Relaxed structures: C2/c LuNbO4(010) on P42/nmc ZrO2(001)

1 cell of LuNbO4(010) on 2 of ZrO2(001), with [101] along [110]; the film is strained by +3.7% and −3.6% in the plane and +0.4% along its normal. The learned potential PET-MAD placed the film on the substrate, for up to three pairs of terminations. DFT then relaxed up to 6 Å on each side of the interface, with the rest of the substrate held and the rest of the film rigid, and the same atoms of each slab alone.

The strained slab of C2/c LuNbO4(010) alone (8 Lu, 8 Nb and 32 O atoms), relaxed in r2SCAN+rVV10:
48
Lattice="3.5958 3.5958 0 -3.5958 3.5958 0 0 0 34.56" pbc="T T F"
O 1.565 3.534 6.965
O -1.565 3.726 6.965
Nb 0 3.63 7.919
Lu 0 0.034 7.952
O -0.198 1.96 8.828
O 0.197 5.3 8.829
O 1.99 3.439 9.61
O -1.99 3.82 9.612
Lu -1.796 1.831 10.561
Nb 1.8 1.832 10.558
O 0.225 2.079 11.538
O -0.22 5.176 11.538
O -2.026 3.354 12.267
O 2.031 3.899 12.265
Lu 0.003 3.632 13.244
Nb 0.003 0.036 13.251
O 0.273 1.611 14.226
O -0.26 5.653 14.23
O -1.525 3.408 14.958
O 1.54 3.856 14.955
Nb -1.795 1.834 15.935
Lu 1.802 1.834 15.942
O -0.228 1.556 16.918
O 0.233 5.698 16.92
O 1.57 3.354 17.645
O -1.565 3.899 17.642
Lu 0.003 0.037 18.621
Nb 0.003 3.632 18.629
O -0.26 2.057 19.608
O 0.273 5.207 19.604
O 2.07 3.408 20.335
O -2.056 3.856 20.333
Lu -1.794 1.834 21.32
Nb 1.801 1.834 21.312
O 0.233 2.102 22.297
O -0.228 5.152 22.295
O -2.031 3.38 23.049
O 2.033 3.871 23.047
Nb 0.002 0.034 24.044
Lu 0.003 3.63 24.02
O 0.19 1.64 24.988
O -0.186 5.619 24.988
O -1.605 3.493 25.778
O 1.61 3.767 25.777
Nb -1.794 1.832 26.696
Lu 1.802 1.831 26.681
O -0.231 1.741 27.66
O 0.237 5.518 27.659
